Relaxed structures: Fm-3m NaF(100) on P4/mbm KAlF4(001)

5 cells of NaF(100) on 2 of KAlF4(001), with [031] along [110]; the film is strained by −2.0% and −2.0% in the plane and +0.9% along its normal. The learned potential PET-MAD placed the film on the substrate, for up to three pairs of terminations. DFT then relaxed up to 6 Å on each side of the interface, with the rest of the substrate held and the rest of the film rigid, and the same atoms of each slab alone.

The interface (12 Al, 88 F, 12 K and 40 Na atoms), relaxed in r2SCAN+rVV10:
152
Lattice="4.9816 4.9816 0 -4.9816 4.9816 0 0 0 50.4" pbc="T T F"
K -0.01 2.484 7.349
K -0.01 7.466 7.349
F -2.5 2.501 8.003
F 2.482 2.501 8.003
F -0.022 4.974 8.003
F 4.96 4.974 8.003
F -0.959 1.542 9.774
Al 2.48 2.493 9.775
F 0.935 3.437 9.776
F -1.54 4.021 9.795
F 3.441 4.021 9.795
Al -0.011 4.981 9.776
Al 4.971 4.981 9.776
F -3.464 5.946 9.773
F 1.517 5.946 9.773
F -0.959 6.524 9.774
Al 2.48 7.474 9.775
F 0.935 8.418 9.776
F -0.003 0.007 11.546
F 2.476 2.484 11.547
F -0.003 4.989 11.546
F 2.476 7.465 11.547
K 0 2.491 12.857
K -2.491 4.982 12.857
K 2.491 4.982 12.857
K 0 7.472 12.857
F 0 0 14.151
F -2.491 2.491 14.151
F 2.491 2.491 14.151
F 0 4.982 14.151
Al 0 0 15.919
F -0.945 1.546 15.919
Al -2.491 2.491 15.919
Al 2.491 2.491 15.919
F 0.945 3.436 15.919
F -1.546 4.037 15.919
F 3.436 4.037 15.919
Al 0 4.982 15.919
F -3.436 5.926 15.919
F 1.546 5.926 15.919
F -0.945 6.527 15.919
F 0.945 8.417 15.919
F 0 0 17.687
F -2.491 2.491 17.687
F 2.491 2.491 17.687
F 0 4.982 17.687
K 0 2.491 18.981
K -2.491 4.982 18.981
K 2.491 4.982 18.981
K 0 7.472 18.981
F -2.599 2.61 20.298
F 2.386 2.602 20.301
F -4.876 4.881 20.298
F 0.117 4.886 20.3
F -0.926 1.575 21.832
F -0.922 6.554 21.842
F -1.504 4.077 22.047
Al 0.025 0.044 22.057
Al -2.453 2.533 22.057
F 3.471 4.071 22.053
Al 0.034 5.027 22.06
F -3.409 5.971 22.051
F 1.579 5.975 22.055
Al -2.453 7.505 22.061
F 1.013 3.508 22.254
F 1.011 8.494 22.255
F -0.069 0.192 23.817
F -2.302 2.455 23.817
F -0.048 5.166 23.823
F -2.313 7.412 23.823
K -2.545 4.938 24.417
K 2.442 4.944 24.417
Na -0.07 2.485 26.612
F 1.931 3.569 26.835
F -1.133 4.49 26.847
Na 4.014 4.486 26.946
F -3.965 5.476 26.854
Na 0.839 5.498 26.926
F 2.916 6.403 26.864
Na -2.04 6.577 26.908
Na -3.053 3.402 26.963
F -0.058 7.487 27.01
F -0.062 2.499 29.133
F -3.049 3.489 29.224
Na 1.92 3.502 29.167
Na -1.063 4.483 29.173
F 3.933 4.491 29.216
Na -4.036 5.501 29.176
F 0.928 5.488 29.21
F -2.052 6.493 29.203
Na 2.938 6.475 29.182
Na -0.061 7.48 29.262
Na -0.06 2.501 31.481
Na -3.046 3.499 31.511
F 1.932 3.495 31.498
F -1.054 4.493 31.5
Na 3.924 4.495 31.509
F -4.047 5.492 31.501
Na 0.939 5.486 31.507
Na -2.055 6.484 31.505
F 2.931 6.487 31.503
F -0.06 7.481 31.53
F -0.06 2.501 33.812
F -3.049 3.497 33.812
Na 1.933 3.497 33.812
Na -1.056 4.493 33.812
F 3.925 4.493 33.812
Na -4.045 5.49 33.812
F 0.937 5.49 33.812
F -2.053 6.486 33.812
Na 2.929 6.486 33.812
Na -0.06 7.482 33.812
Na -0.06 2.501 36.105
Na -3.049 3.497 36.105
F 1.933 3.497 36.105
F -1.056 4.493 36.105
Na 3.925 4.493 36.105
F -4.045 5.49 36.105
Na 0.937 5.49 36.105
Na -2.053 6.486 36.105
F 2.929 6.486 36.105
F -0.06 7.482 36.105
F -0.06 2.501 38.399
F -3.049 3.497 38.399
Na 1.933 3.497 38.399
Na -1.056 4.493 38.399
F 3.925 4.493 38.399
Na -4.045 5.49 38.399
F 0.937 5.49 38.399
F -2.053 6.486 38.399
Na 2.929 6.486 38.399
Na -0.06 7.482 38.399
Na -0.054 2.504 40.709
Na -3.043 3.5 40.709
F 1.94 3.501 40.701
F -1.049 4.497 40.701
Na 3.931 4.497 40.709
F -4.038 5.493 40.701
Na 0.942 5.493 40.709
Na -2.047 6.489 40.709
F 2.936 6.49 40.701
F -0.053 7.486 40.701
F -0.059 2.499 43.036
F -3.048 3.495 43.036
Na 1.932 3.495 42.997
Na -1.056 4.491 42.997
F 3.926 4.492 43.036
Na -4.045 5.487 42.997
F 0.937 5.488 43.036
F -2.052 6.484 43.036
Na 2.929 6.484 42.997
Na -0.06 7.48 42.997

The strained slab of Fm-3m NaF(100) alone (40 F and 40 Na atoms), relaxed in r2SCAN+rVV10:
80
Lattice="4.9816 4.9816 0 -4.9816 4.9816 0 0 0 30.24" pbc="T T F"
Na -0.056 2.503 7.069
Na -3.045 3.5 7.065
F 1.937 3.5 7.053
F -1.053 4.496 7.05
Na 3.929 4.496 7.069
F -4.041 5.492 7.051
Na 0.94 5.492 7.069
Na -2.049 6.489 7.067
F 2.933 6.489 7.052
F -0.056 7.485 7.051
F -0.056 2.505 9.369
F -3.045 3.502 9.368
Na 1.937 3.502 9.37
Na -1.053 4.498 9.364
F 3.93 4.498 9.37
Na -4.041 5.495 9.365
F 0.94 5.494 9.37
F -2.048 6.49 9.369
Na 2.933 6.491 9.364
Na -0.056 7.487 9.364
Na -0.056 2.507 11.674
Na -3.045 3.504 11.674
F 1.937 3.503 11.675
F -1.052 4.5 11.675
Na 3.93 4.5 11.675
F -4.04 5.496 11.675
Na 0.941 5.496 11.675
Na -2.048 6.492 11.676
F 2.934 6.492 11.675
F -0.055 7.489 11.675
F -0.055 2.509 13.981
F -3.044 3.505 13.981
Na 1.938 3.505 13.981
Na -1.051 4.502 13.981
F 3.93 4.502 13.981
Na -4.04 5.498 13.981
F 0.941 5.498 13.981
F -2.047 6.494 13.981
Na 2.934 6.494 13.981
Na -0.055 7.491 13.981
Na -0.055 2.509 16.274
Na -3.044 3.505 16.274
F 1.938 3.505 16.274
F -1.051 4.502 16.274
Na 3.93 4.502 16.274
F -4.04 5.498 16.274
Na 0.941 5.498 16.274
Na -2.047 6.494 16.274
F 2.934 6.494 16.274
F -0.055 7.491 16.274
F -0.055 2.509 18.568
F -3.044 3.505 18.568
Na 1.938 3.505 18.568
Na -1.051 4.502 18.568
F 3.93 4.502 18.568
Na -4.04 5.498 18.568
F 0.941 5.498 18.568
F -2.047 6.494 18.568
Na 2.934 6.494 18.568
Na -0.055 7.491 18.568
Na -0.049 2.512 20.878
Na -3.038 3.509 20.878
F 1.944 3.509 20.87
F -1.044 4.505 20.87
Na 3.936 4.505 20.878
F -4.033 5.502 20.87
Na 0.947 5.501 20.878
Na -2.042 6.498 20.878
F 2.941 6.498 20.87
F -0.048 7.494 20.87
F -0.054 2.507 23.205
F -3.043 3.504 23.205
Na 1.938 3.503 23.166
Na -1.051 4.499 23.166
F 3.931 4.5 23.205
Na -4.04 5.496 23.166
F 0.942 5.496 23.205
F -2.047 6.492 23.205
Na 2.934 6.492 23.166
Na -0.055 7.488 23.166
